Relaxed structures from a DFT study of an O vacancy holding one H in amorphous In-Ga-Sn oxide (In:Ga:Sn = 4:1:1)

They can include metastable forms and reference structures, such as a clean host or a free molecule. Learned potentials proposed many of the starting structures, and made any amorphous part.

A periodic cell (Ga10HIn40O94Sn10, charge +1), relaxed in r2SCAN:
155
Lattice="12.5766 0 0 0 12.5766 0 0 0 12.5766" pbc="T T T"
O 0.846 5.55 0.019
O 3.461 4.09 0.156
Sn 1.186 0.575 0.721
O 0.904 2.733 0.706
In 10.19 5.462 0.795
O 8.73 7.276 0.839
O 10.829 10.032 0.782
O 10.447 3.382 1.129
Ga 4.548 7.583 1.081
O 7.319 4.618 1.212
O 11.492 7.035 1.17
Ga 0.799 7.151 1.174
O 6.274 8.355 1.202
In 2.147 9.895 1.214
O 3.071 0.783 1.275
O 11.742 0.755 1.284
O 8.384 1.589 1.288
O 5.443 1.906 1.278
In 5.286 4.017 1.454
Sn 1.866 4.366 1.486
O 5.413 11.35 1.54
In 10.128 8.446 1.928
O 2.288 6.277 2.005
Sn 7.74 12.291 1.977
O 5.121 6.125 2.115
O 1.105 11.492 2.055
O 3.763 8.914 2.19
In 11.416 11.369 2.217
In 7.354 6.554 2.278
O 0.835 8.609 2.356
Ga 6.037 9.809 2.383
O 7.857 10.314 2.42
In 11.893 2.566 2.491
In 8.612 3.276 2.57
In 4.576 0.5 2.704
O 3.396 3.774 2.7
O 9.324 5.266 2.794
O 0.312 4.421 2.963
O 9.506 12.182 2.967
O 8.751 7.955 3.432
O 6.584 0.296 3.522
O 0.915 1.609 3.539
O 10.905 9.564 3.58
In 3.608 6.322 3.676
O 6.919 3.212 3.849
O 10.185 2.325 3.913
O 5.699 9.589 4.142
O 3.465 11.82 4.084
In 1.324 12.087 4.117
O 11.845 12.026 4.154
In 0.084 8.545 4.29
In 8.868 9.941 4.319
O 6.988 6.373 4.389
In 3.66 9.67 4.443
Ga 3.494 3.355 4.493
In 9.422 6.314 4.582
Sn 10.172 0.372 4.722
O 4.303 1.717 4.667
O 11.545 6.675 4.693
O 4.571 4.82 4.837
O 1.817 6.539 4.829
Sn 0.337 5.197 4.905
O 1.599 9.965 4.876
O 4.139 7.683 5.187
In 6.548 1.494 5.278
Sn 6.561 4.624 5.252
O 1.907 3.782 5.366
In 0.535 2.241 5.484
In 6.16 7.99 5.64
O 8.724 4.484 5.744
O 11.581 3.86 5.785
O 9.41 11.419 5.784
O 8.666 1.405 5.904
O 7.735 9.29 5.876
Ga 9.847 2.964 5.999
In 3.708 0.136 6.11
O 1.478 0.385 6.124
O 11.341 1.255 6.193
O 0.184 8.429 6.412
O 9.318 7.122 6.464
O 6.199 3.165 6.591
O 3.399 10.658 6.667
O 5.705 0.216 6.8
In 2.548 6.354 6.864
O 6.442 5.782 7.014
O 0.46 5.662 7.064
In 11.333 7.201 7.13
Sn 1.599 9.672 7.062
O 0.085 10.919 7.386
O 3.58 4.682 7.548
Sn 12.541 0.389 7.645
H 3.185 1.326 7.562
O 2.854 8.218 7.606
In 8.738 12.412 7.557
In 8.539 5.537 7.687
O 0.615 2.463 7.809
O 6.036 8.618 7.781
In 8.338 8.962 7.782
O 9.898 3.079 7.983
In 11.836 4.137 8.147
Sn 5.546 4.289 8.201
O 10.437 8.839 8.227
In 2.716 2.929 8.303
In 4.396 9.821 8.318
O 10.712 12.297 8.38
O 10.515 5.803 8.502
Ga 11.19 10.454 8.468
O 7.666 1.101 8.846
O 8.342 10.789 8.85
In 5.556 0.713 8.915
O 4.787 2.627 9.019
O 8.104 7.234 9.016
O 7.514 4.23 9.127
Ga 8.571 2.661 9.254
O 4.25 11.683 9.334
O 0.699 0.148 9.447
O 1.989 9.866 9.44
In 6.061 7.431 9.617
O 5.113 5.575 9.693
O 12.388 4.443 10.139
O 2.045 6.674 10.132
O 4.515 8.721 10.06
O 2.485 3.65 10.223
In 9.832 7.026 10.212
O 11.596 10.525 10.23
In 2.309 11.746 10.425
O 11.818 7.384 10.67
Ga 0.44 6.015 10.812
Sn 2.696 8.509 10.827
Ga 11.827 12.34 10.761
O 11.715 1.651 11.041
In 3.521 5.32 10.988
In 8.684 10.882 10.974
O 8.598 2.577 11.129
In 0.788 2.819 11.056
O 5.339 0.613 11.204
O 9.342 8.829 11.314
O 2.225 1.148 11.413
O 9.449 5.366 11.434
O 6.86 9.774 11.362
In 7.435 4.776 11.458
O 6.791 6.803 11.484
O 10.057 12.323 11.493
In 11.727 9.172 11.734
O 5.854 3.46 11.79
O 3.31 10.386 11.986
In 5.395 11.153 11.981
O 0.634 11.701 11.977
O 3.707 7.19 12.126
In 6.954 1.652 12.186
In 3.965 1.999 12.176
Ga 7.641 8.27 12.227
O 1.196 8.566 12.322
In 10.136 1.669 12.412
O 7.476 12.122 12.523

A periodic cell (Ga10HIn40O94Sn10, charge +1), relaxed in HSE06:
155
Lattice="12.5766 0 0 0 12.5766 0 0 0 12.5766" pbc="T T T"
O 0.846 5.549 0.035
O 3.463 4.089 0.157
Sn 1.194 0.582 0.718
O 0.929 2.736 0.706
In 10.171 5.46 0.809
O 8.692 7.29 0.839
O 10.854 10.023 0.771
O 10.454 3.386 1.127
Ga 4.535 7.61 1.126
O 7.282 4.647 1.23
O 11.464 7.025 1.179
Ga 0.779 7.138 1.181
O 6.264 8.373 1.224
In 2.117 9.9 1.208
O 3.065 0.782 1.299
O 11.764 0.765 1.275
O 8.379 1.636 1.282
O 5.429 1.929 1.283
In 5.269 4.038 1.449
Sn 1.869 4.367 1.495
O 5.437 11.362 1.573
In 10.097 8.456 1.895
O 2.253 6.266 2.049
O 1.095 11.498 2.044
Sn 7.769 12.338 1.994
O 5.1 6.144 2.141
O 3.709 8.929 2.2
In 11.405 11.386 2.195
In 7.339 6.561 2.296
O 0.805 8.605 2.336
Ga 6.116 9.839 2.391
O 7.912 10.362 2.45
In 11.887 2.563 2.488
In 8.605 3.281 2.582
In 4.586 0.512 2.713
O 3.396 3.778 2.7
O 9.3 5.26 2.788
O 9.544 12.27 2.927
O 0.324 4.391 2.966
O 8.754 7.942 3.422
O 6.598 0.335 3.514
O 10.863 9.575 3.542
O 0.879 1.602 3.555
In 3.598 6.311 3.706
O 10.196 2.333 3.922
O 6.944 3.22 3.879
O 5.732 9.62 4.133
O 3.452 11.824 4.072
O 11.842 11.992 4.145
In 1.316 12.108 4.09
In 0.011 8.539 4.223
In 3.681 9.68 4.349
In 8.873 9.912 4.342
O 6.979 6.385 4.408
Ga 3.494 3.351 4.493
In 9.439 6.308 4.567
O 11.563 6.635 4.596
Sn 10.193 0.377 4.715
O 4.297 1.712 4.657
O 4.577 4.809 4.837
O 1.598 9.94 4.785
Sn 0.336 5.179 4.89
O 1.842 6.478 4.893
O 4.145 7.735 5.128
In 6.558 1.505 5.288
Sn 6.562 4.637 5.26
O 1.899 3.762 5.36
In 0.534 2.234 5.5
In 6.138 8.027 5.641
O 8.723 4.489 5.749
O 9.379 11.437 5.746
O 11.593 3.849 5.788
O 8.688 1.405 5.904
O 7.772 9.232 5.896
Ga 9.844 2.971 5.994
In 3.708 0.113 6.095
O 1.486 0.368 6.113
O 11.369 1.219 6.194
O 0.082 8.464 6.314
O 9.374 7.085 6.443
O 6.202 3.176 6.584
O 3.383 10.634 6.642
O 5.683 0.237 6.777
In 2.486 6.303 6.928
Sn 1.584 9.646 6.855
O 6.439 5.769 7.035
O 0.409 5.674 7.081
In 11.333 7.199 7.158
O 0.169 10.893 7.43
Sn 0.001 0.369 7.644
H 3.172 1.318 7.557
O 3.568 4.666 7.566
O 2.738 8.207 7.572
In 8.786 12.417 7.556
In 8.54 5.552 7.673
O 0.618 2.453 7.813
O 5.977 8.64 7.764
In 8.33 9 7.814
O 9.907 3.067 7.981
In 11.822 4.124 8.161
Sn 5.55 4.271 8.2
O 10.441 8.852 8.214
In 2.725 2.905 8.319
O 10.752 12.253 8.341
In 4.28 9.796 8.356
O 10.498 5.799 8.527
Ga 11.256 10.429 8.476
O 7.667 1.101 8.803
In 5.561 0.694 8.896
O 8.344 10.814 8.86
O 4.804 2.608 9.001
O 8.106 7.257 8.987
O 7.52 4.235 9.116
Ga 8.559 2.661 9.242
O 4.239 11.699 9.308
O 0.707 0.138 9.452
In 6.048 7.398 9.545
O 2.077 9.85 9.543
O 5.107 5.551 9.69
O 12.412 4.44 10.137
O 4.525 8.665 10.058
O 2.491 3.641 10.225
O 2.057 6.672 10.176
In 9.81 7.011 10.225
O 11.616 10.52 10.243
In 2.325 11.739 10.439
O 11.795 7.363 10.695
Ga 0.442 6.014 10.827
Ga 11.85 12.338 10.775
Sn 2.732 8.501 10.888
In 3.522 5.313 10.992
In 8.696 10.887 10.983
O 11.741 1.648 11.067
O 8.598 2.549 11.112
In 0.803 2.822 11.069
O 5.343 0.608 11.226
O 9.328 8.825 11.299
O 2.239 1.144 11.428
O 6.8 6.823 11.424
O 6.878 9.827 11.419
In 7.413 4.799 11.466
O 9.418 5.372 11.46
O 10.067 12.33 11.48
In 11.74 9.158 11.726
O 5.872 3.468 11.795
O 3.349 10.384 12.039
In 5.408 11.179 12.037
O 0.657 11.711 11.984
In 6.952 1.667 12.192
In 3.965 1.981 12.21
O 3.715 7.18 12.168
Ga 7.621 8.274 12.208
O 1.195 8.558 12.333
In 10.137 1.683 12.396
O 7.495 12.16 12.565

A periodic cell (Ga10HIn40O94Sn10, charge -1), relaxed in r2SCAN:
155
Lattice="12.5766 0 0 0 12.5766 0 0 0 12.5766" pbc="T T T"
O 3.373 4.059 0.051
O 0.797 5.566 0.058
Sn 1.085 0.639 0.757
In 10.269 5.478 0.796
O 10.885 9.999 0.807
O 0.832 2.711 0.923
O 8.838 7.266 0.857
Ga 4.652 7.531 0.913
O 10.401 3.399 1.169
O 7.351 4.633 1.216
Ga 0.851 7.192 1.203
O 6.359 8.301 1.204
In 2.23 9.946 1.225
O 3.01 0.719 1.301
O 8.309 1.569 1.284
O 5.379 1.949 1.264
O 11.569 7.007 1.319
O 11.656 0.746 1.351
In 5.265 4.064 1.367
Sn 1.83 4.369 1.446
O 5.394 11.395 1.455
Sn 7.621 12.247 1.912
O 2.326 6.279 1.968
In 10.22 8.428 1.985
O 3.919 8.899 2.001
O 5.13 6.122 2.055
O 1.102 11.507 2.089
In 11.418 11.357 2.243
In 7.399 6.566 2.252
Ga 5.839 9.787 2.32
O 0.965 8.645 2.412
O 7.717 10.295 2.394
In 11.908 2.61 2.53
In 8.604 3.303 2.546
O 3.386 3.758 2.611
In 4.532 0.53 2.722
O 9.35 5.299 2.801
O 0.291 4.499 2.985
O 9.416 12.106 2.971
O 8.784 7.996 3.44
O 6.542 0.313 3.491
O 0.896 1.629 3.633
In 3.633 6.494 3.613
O 10.965 9.575 3.62
O 6.928 3.243 3.819
O 10.161 2.349 3.885
O 5.622 9.638 4.138
In 8.83 10.011 4.243
O 3.46 11.956 4.25
In 1.31 12.123 4.176
O 11.815 12.061 4.164
O 7.001 6.418 4.343
Ga 3.5 3.448 4.417
In 0.202 8.613 4.355
O 4.34 1.828 4.602
In 9.46 6.346 4.576
Sn 10.13 0.404 4.675
O 4.58 4.922 4.731
O 1.836 6.64 4.789
O 11.574 6.752 4.762
In 3.708 9.882 4.837
Sn 0.38 5.259 4.893
O 1.631 10.076 5.011
In 6.515 1.529 5.234
Sn 6.566 4.666 5.196
O 4.148 7.738 5.247
O 1.918 3.842 5.331
In 0.543 2.294 5.559
In 6.194 7.995 5.614
O 8.76 4.513 5.707
O 11.603 3.916 5.778
O 7.733 9.343 5.838
O 9.401 11.444 5.764
O 8.624 1.436 5.86
Ga 9.866 2.969 5.983
O 1.354 0.401 6.217
O 11.261 1.333 6.157
In 3.627 0.465 6.282
O 6.215 3.224 6.534
O 9.323 7.153 6.463
O 0.284 8.472 6.482
O 5.721 0.257 6.792
In 2.635 6.452 6.826
O 3.389 10.83 6.91
O 0.53 5.71 7.026
O 6.513 5.827 6.951
In 11.391 7.239 7.092
Sn 1.568 9.736 7.349
O 3.67 4.759 7.487
O 12.533 10.933 7.523
In 8.674 12.441 7.487
O 2.929 8.302 7.633
Sn 12.416 0.403 7.659
In 8.595 5.518 7.672
In 8.397 8.858 7.708
O 6.131 8.578 7.776
O 0.503 2.452 7.915
In 2.966 2.786 7.99
O 9.884 3.17 7.962
In 11.866 4.22 8.084
Sn 5.611 4.361 8.159
O 10.496 8.752 8.292
In 4.674 9.968 8.325
O 10.612 12.436 8.39
O 10.567 5.852 8.471
Ga 10.9 10.522 8.523
O 8.735 10.694 8.763
O 7.759 1.112 8.866
In 5.66 0.721 8.952
O 4.955 2.65 8.953
O 8.121 7.201 9.036
O 7.554 4.263 9.112
Ga 8.609 2.691 9.259
H 3.348 12.268 9.339
O 0.527 0.296 9.525
O 1.753 9.793 9.531
O 5.694 11.319 9.519
O 5.145 5.625 9.655
In 6.088 7.484 9.695
O 2.551 3.483 9.948
O 4.478 8.765 9.998
O 12.423 4.388 10.092
O 2.02 6.606 10.113
In 9.897 7.076 10.175
O 11.455 10.592 10.253
In 0.776 2.497 10.388
In 2.112 11.741 10.498
In 3.496 5.172 10.816
Ga 0.432 5.933 10.845
O 11.861 7.361 10.756
Sn 2.69 8.45 10.798
Ga 11.688 12.375 10.838
In 8.654 10.86 10.947
O 8.557 2.625 11.144
O 5.183 0.745 11.208
O 11.652 1.674 11.163
O 9.411 8.834 11.322
O 9.526 5.403 11.424
O 6.923 9.684 11.393
O 2.035 1.188 11.529
In 7.516 4.79 11.464
O 6.84 6.8 11.526
O 9.947 12.339 11.569
In 11.789 9.219 11.713
In 5.415 11.176 11.742
O 5.861 3.583 11.8
O 3.29 10.394 11.92
O 3.767 7.105 11.997
O 0.523 11.685 12.021
In 6.856 1.704 12.173
In 3.819 1.964 12.25
Ga 7.745 8.249 12.263
O 1.242 8.571 12.354
O 7.38 12.16 12.417
In 10.064 1.695 12.479

A periodic cell (Ga10HIn40O94Sn10, charge -1), relaxed in HSE06:
155
Lattice="12.5766 0 0 0 12.5766 0 0 0 12.5766" pbc="T T T"
O 3.37 4.058 0.052
O 0.799 5.566 0.07
Sn 1.09 0.648 0.757
In 10.246 5.48 0.817
O 10.904 9.987 0.807
O 8.812 7.285 0.856
Ga 4.621 7.558 0.946
O 0.85 2.712 0.958
O 10.404 3.406 1.171
O 7.332 4.665 1.243
Ga 0.838 7.19 1.21
O 6.342 8.307 1.216
In 2.201 9.943 1.212
O 3.003 0.725 1.318
O 11.671 0.747 1.343
O 8.315 1.608 1.289
O 5.359 1.984 1.272
O 11.548 7.009 1.299
In 5.252 4.091 1.359
O 5.388 11.417 1.45
Sn 1.829 4.376 1.456
Sn 7.638 12.28 1.918
O 2.305 6.281 1.992
In 10.209 8.429 1.973
O 3.901 8.949 1.991
O 5.109 6.138 2.065
O 1.1 11.507 2.083
In 11.414 11.368 2.227
In 7.386 6.586 2.263
Ga 5.845 9.818 2.311
O 0.947 8.637 2.42
O 7.72 10.332 2.403
In 11.908 2.61 2.527
In 8.606 3.315 2.557
O 3.382 3.794 2.625
In 4.533 0.537 2.725
O 9.348 5.303 2.807
O 9.432 12.142 2.948
O 0.291 4.491 2.994
O 8.787 7.993 3.431
O 6.543 0.346 3.473
O 0.858 1.616 3.65
In 3.625 6.455 3.635
O 10.943 9.576 3.602
O 10.171 2.346 3.885
O 6.963 3.25 3.851
O 5.631 9.703 4.128
In 8.828 10.012 4.229
O 11.807 12.035 4.155
In 1.298 12.122 4.173
In 0.169 8.638 4.35
O 3.441 11.965 4.253
Ga 3.5 3.443 4.427
O 6.999 6.421 4.355
O 4.341 1.826 4.596
In 9.467 6.354 4.573
Sn 10.142 0.408 4.666
O 4.593 4.905 4.742
O 11.587 6.742 4.744
O 1.865 6.57 4.84
In 3.706 9.886 4.8
Sn 0.373 5.244 4.892
O 1.634 10.065 5.002
In 6.524 1.532 5.238
Sn 6.573 4.671 5.207
O 4.172 7.779 5.164
O 1.907 3.82 5.33
In 0.535 2.286 5.568
In 6.188 8.039 5.572
O 8.768 4.521 5.716
O 9.373 11.459 5.723
O 11.608 3.901 5.78
O 7.765 9.312 5.823
O 8.638 1.433 5.857
Ga 9.863 2.966 5.985
O 1.352 0.4 6.211
O 11.268 1.308 6.161
In 3.629 0.457 6.271
O 6.222 3.222 6.53
O 9.348 7.143 6.456
O 0.247 8.489 6.462
O 5.706 0.269 6.783
In 2.586 6.367 6.872
O 3.406 10.779 6.905
O 0.492 5.698 7.038
O 6.513 5.803 6.971
In 11.387 7.233 7.095
Sn 1.601 9.693 7.316
O 3.674 4.714 7.491
In 8.715 12.426 7.481
O 2.9 8.226 7.593
O 0.042 10.927 7.552
Sn 12.441 0.396 7.659
In 8.592 5.529 7.661
O 6.128 8.588 7.745
In 8.403 8.881 7.705
O 0.476 2.435 7.93
In 3.001 2.737 8.015
O 9.889 3.159 7.964
In 11.847 4.207 8.095
Sn 5.619 4.338 8.157
O 10.494 8.781 8.253
In 4.681 9.963 8.341
O 10.644 12.366 8.345
O 10.555 5.852 8.477
Ga 11.003 10.499 8.521
O 7.777 1.109 8.829
O 8.67 10.707 8.767
In 5.69 0.713 8.937
O 4.988 2.633 8.96
O 8.129 7.218 9.007
O 7.562 4.269 9.105
Ga 8.599 2.694 9.254
H 3.318 12.3 9.346
O 0.513 0.291 9.535
O 1.813 9.77 9.512
O 5.632 11.336 9.543
O 5.132 5.593 9.649
In 6.081 7.435 9.623
O 2.551 3.476 9.94
O 4.486 8.709 9.962
O 12.438 4.382 10.087
O 2.022 6.603 10.148
In 9.869 7.051 10.187
O 11.485 10.577 10.27
In 0.777 2.485 10.375
In 2.106 11.723 10.492
In 3.485 5.165 10.818
O 11.835 7.337 10.754
Sn 2.712 8.45 10.812
Ga 0.427 5.926 10.857
In 8.666 10.862 10.929
Ga 11.704 12.368 10.866
O 8.552 2.614 11.135
O 5.191 0.768 11.23
O 11.668 1.669 11.188
O 9.404 8.827 11.302
O 2.032 1.202 11.541
In 7.508 4.813 11.479
O 9.507 5.404 11.452
O 6.86 6.827 11.465
O 6.945 9.756 11.459
O 9.95 12.339 11.552
In 11.764 9.18 11.712
O 5.883 3.61 11.821
In 5.422 11.22 11.77
O 3.29 10.376 11.909
O 3.769 7.117 12.015
O 0.549 11.698 12.027
In 6.85 1.732 12.196
In 3.809 1.954 12.275
Ga 7.723 8.265 12.254
O 1.229 8.567 12.351
In 10.058 1.707 12.468
O 7.39 12.214 12.452

A periodic cell (Ga10HIn40O94Sn10, charge +1), relaxed in r2SCAN:
155
Lattice="12.5766 0 0 0 12.5766 0 0 0 12.5766" pbc="T T T"
O 0.841 5.562 0.031
O 3.457 4.09 0.124
Sn 1.206 0.568 0.705
O 0.92 2.731 0.688
In 10.198 5.487 0.768
O 8.741 7.297 0.832
O 10.859 10.044 0.797
O 10.474 3.409 1.123
Ga 4.56 7.561 1.053
O 5.458 1.911 1.25
O 7.33 4.62 1.169
O 11.5 7.046 1.191
Ga 0.803 7.157 1.192
O 6.277 8.355 1.203
In 2.182 9.882 1.228
O 3.079 0.81 1.272
O 11.785 0.75 1.301
O 8.407 1.599 1.27
In 5.294 4.016 1.44
Sn 1.877 4.366 1.469
O 5.329 11.318 1.531
In 10.137 8.462 1.931
O 2.293 6.274 2.006
Sn 7.799 12.29 1.952
O 5.129 6.111 2.102
O 1.156 11.498 2.068
O 3.777 8.87 2.196
In 11.472 11.361 2.249
In 7.364 6.554 2.254
O 0.852 8.62 2.374
Ga 6.004 9.812 2.382
O 7.833 10.322 2.415
In 11.933 2.564 2.478
In 8.654 3.298 2.538
In 4.604 0.505 2.676
O 3.399 3.743 2.676
O 9.322 5.296 2.773
O 9.554 12.174 2.936
O 0.327 4.42 2.963
O 8.762 7.969 3.432
O 6.627 0.299 3.47
O 0.965 1.625 3.611
O 10.915 9.591 3.587
In 3.613 6.356 3.665
O 6.943 3.273 3.788
O 10.222 2.324 3.862
O 3.519 11.861 4.138
In 1.392 12.127 4.114
O 5.684 9.606 4.151
O 11.894 12.069 4.191
In 0.092 8.581 4.305
In 8.851 9.945 4.308
O 6.988 6.396 4.365
Ga 3.495 3.345 4.477
In 3.653 9.691 4.516
O 4.424 1.745 4.603
In 9.427 6.319 4.576
Sn 10.174 0.389 4.697
O 11.548 6.704 4.697
O 4.561 4.829 4.808
O 1.819 6.578 4.825
Sn 0.348 5.23 4.894
O 1.586 10.033 4.902
In 6.637 1.565 5.171
Sn 6.553 4.652 5.226
O 4.14 7.686 5.207
O 1.905 3.782 5.366
In 0.454 2.302 5.506
In 6.166 7.992 5.628
O 8.726 4.492 5.733
O 9.356 11.449 5.728
O 11.562 3.91 5.779
O 8.671 1.446 5.857
O 7.723 9.311 5.881
Ga 9.846 2.975 6.031
In 4.046 0.152 6.146
O 11.261 1.319 6.196
O 1.281 0.388 6.266
O 0.154 8.49 6.424
O 6.208 3.171 6.542
O 9.302 7.126 6.46
O 3.405 10.698 6.668
O 6.073 0.145 6.794
H 2.055 0.741 6.784
In 2.564 6.378 6.862
O 6.443 5.784 6.994
O 0.465 5.694 7.052
In 11.323 7.223 7.115
Sn 1.544 9.745 7.113
O 12.563 10.967 7.431
In 8.464 12.358 7.448
O 3.58 4.685 7.535
O 2.818 8.267 7.582
In 8.54 5.526 7.685
Sn 12.286 0.445 7.753
O 0.549 2.457 7.821
O 6.018 8.582 7.774
In 8.3 8.926 7.786
O 9.903 3.108 8.001
In 2.756 2.827 8.17
In 11.849 4.189 8.161
Sn 5.543 4.279 8.165
O 10.393 8.818 8.263
In 4.383 9.789 8.294
O 10.497 12.279 8.346
O 10.52 5.831 8.498
Ga 11.078 10.468 8.476
O 8.242 10.761 8.835
O 7.681 1.082 8.924
O 4.778 2.554 8.884
In 5.596 0.668 8.962
O 8.081 7.204 9.022
O 7.501 4.21 9.103
Ga 8.579 2.652 9.261
O 4.236 11.671 9.297
O 1.935 9.87 9.44
O 0.607 0.154 9.475
In 6.042 7.413 9.628
O 5.119 5.545 9.682
O 4.489 8.706 10.04
O 2.524 3.572 10.139
O 2.028 6.67 10.12
O 12.403 4.449 10.155
In 9.83 7.064 10.198
O 11.494 10.55 10.241
In 2.28 11.745 10.399
O 11.814 7.402 10.688
Ga 0.427 6.027 10.833
Sn 2.684 8.502 10.832
Ga 11.797 12.33 10.84
In 3.494 5.284 10.932
In 8.667 10.899 10.944
In 0.815 2.794 11
O 11.715 1.655 11.063
O 8.601 2.611 11.139
O 5.33 0.602 11.197
O 9.324 8.852 11.312
O 2.226 1.111 11.407
In 7.433 4.778 11.442
O 9.448 5.393 11.412
O 6.842 9.779 11.355
O 6.777 6.806 11.496
O 10.025 12.341 11.544
O 5.846 3.445 11.745
In 11.741 9.196 11.738
O 3.291 10.376 11.966
In 5.376 11.143 11.986
O 0.623 11.669 11.989
O 3.705 7.166 12.104
In 6.957 1.654 12.176
In 3.966 2.006 12.154
Ga 7.637 8.282 12.222
O 1.199 8.565 12.334
In 10.137 1.709 12.417
O 7.446 12.122 12.526

A periodic cell (Ga10HIn40O94Sn10, charge +1), relaxed in HSE06:
155
Lattice="12.5766 0 0 0 12.5766 0 0 0 12.5766" pbc="T T T"
O 3.451 4.086 0.119
O 0.836 5.563 0.05
Sn 1.212 0.578 0.704
O 0.946 2.731 0.683
In 10.183 5.485 0.788
O 8.699 7.313 0.833
O 10.882 10.035 0.784
O 10.476 3.411 1.121
Ga 4.534 7.596 1.103
O 7.293 4.652 1.192
O 11.471 7.047 1.187
Ga 0.783 7.147 1.202
O 6.258 8.372 1.222
In 2.142 9.891 1.214
O 3.076 0.799 1.293
O 11.804 0.76 1.294
O 8.403 1.642 1.265
O 5.439 1.938 1.254
In 5.272 4.043 1.428
Sn 1.876 4.367 1.476
O 5.373 11.344 1.559
In 10.103 8.475 1.899
Sn 7.816 12.334 1.963
O 5.104 6.133 2.123
O 2.259 6.264 2.051
O 1.139 11.502 2.059
O 3.723 8.911 2.209
In 11.454 11.38 2.226
In 7.346 6.563 2.274
O 0.825 8.616 2.36
Ga 6.083 9.845 2.385
O 7.892 10.362 2.428
In 11.923 2.561 2.475
In 8.648 3.301 2.553
In 4.614 0.52 2.689
O 3.397 3.756 2.678
O 9.305 5.29 2.768
O 9.58 12.253 2.899
O 0.335 4.393 2.959
O 8.767 7.957 3.422
O 6.64 0.339 3.463
O 0.921 1.614 3.623
O 10.873 9.603 3.55
In 3.603 6.33 3.699
O 6.973 3.274 3.825
O 10.228 2.328 3.868
O 5.724 9.652 4.139
O 3.499 11.87 4.134
In 1.377 12.138 4.088
In 0.022 8.582 4.249
O 11.883 12.037 4.181
In 8.853 9.92 4.323
O 6.98 6.405 4.383
In 3.674 9.701 4.401
Ga 3.497 3.34 4.479
O 4.42 1.74 4.597
In 9.449 6.313 4.56
O 11.573 6.67 4.603
Sn 10.185 0.394 4.689
O 4.573 4.814 4.81
O 1.588 10.007 4.828
Sn 0.348 5.21 4.875
O 1.852 6.502 4.898
O 4.152 7.746 5.126
In 6.64 1.568 5.192
Sn 6.559 4.661 5.234
O 1.893 3.759 5.353
In 0.445 2.296 5.519
In 6.145 8.03 5.622
O 8.729 4.496 5.74
O 9.319 11.468 5.69
O 11.572 3.9 5.77
O 8.684 1.446 5.861
O 7.766 9.245 5.894
Ga 9.846 2.978 6.029
In 4.029 0.145 6.148
O 11.269 1.29 6.198
O 1.271 0.378 6.253
O 0.072 8.512 6.341
O 9.366 7.089 6.438
O 6.209 3.183 6.539
O 3.386 10.679 6.654
O 6.033 0.169 6.779
H 2.035 0.735 6.77
In 2.493 6.314 6.941
Sn 1.545 9.718 6.926
O 6.441 5.774 7.011
O 0.41 5.696 7.076
In 11.326 7.218 7.146
O 3.57 4.652 7.547
O 2.728 8.243 7.544
O 0.076 10.941 7.469
In 8.534 12.372 7.46
In 8.541 5.545 7.669
Sn 12.318 0.432 7.752
O 0.53 2.439 7.827
O 5.972 8.613 7.755
In 8.289 8.972 7.817
O 9.91 3.097 8
In 2.794 2.762 8.171
In 11.832 4.173 8.183
Sn 5.547 4.266 8.163
O 10.395 8.834 8.244
In 4.286 9.773 8.33
O 10.549 12.227 8.314
O 10.502 5.824 8.525
Ga 11.163 10.435 8.488
O 8.234 10.794 8.848
In 5.608 0.655 8.949
O 7.686 1.092 8.881
O 4.819 2.547 8.896
O 8.085 7.232 8.99
O 7.508 4.228 9.094
Ga 8.565 2.666 9.251
O 4.24 11.683 9.288
O 0.612 0.141 9.482
O 2.029 9.844 9.525
In 6.033 7.383 9.556
O 5.105 5.53 9.67
O 4.501 8.653 10.036
O 2.528 3.551 10.121
O 12.425 4.442 10.159
O 2.039 6.661 10.163
In 9.805 7.046 10.213
O 11.53 10.537 10.258
In 2.292 11.73 10.41
O 11.791 7.377 10.704
In 3.492 5.266 10.925
Ga 0.427 6.023 10.85
Sn 2.72 8.491 10.883
Ga 11.819 12.324 10.854
In 0.834 2.785 10.999
In 8.676 10.903 10.955
O 11.742 1.648 11.092
O 8.599 2.592 11.124
O 5.341 0.607 11.214
O 9.309 8.847 11.296
O 2.244 1.101 11.418
O 9.421 5.399 11.445
O 6.788 6.827 11.433
O 6.859 9.833 11.414
In 7.417 4.803 11.459
O 10.035 12.346 11.524
In 11.748 9.17 11.733
O 5.863 3.465 11.761
O 3.33 10.372 12.013
In 5.387 11.174 12.031
O 0.648 11.681 11.999
O 3.708 7.163 12.147
In 6.953 1.677 12.187
In 3.964 1.987 12.186
Ga 7.612 8.287 12.206
O 1.196 8.557 12.341
In 10.134 1.722 12.399
O 7.467 12.166 12.557
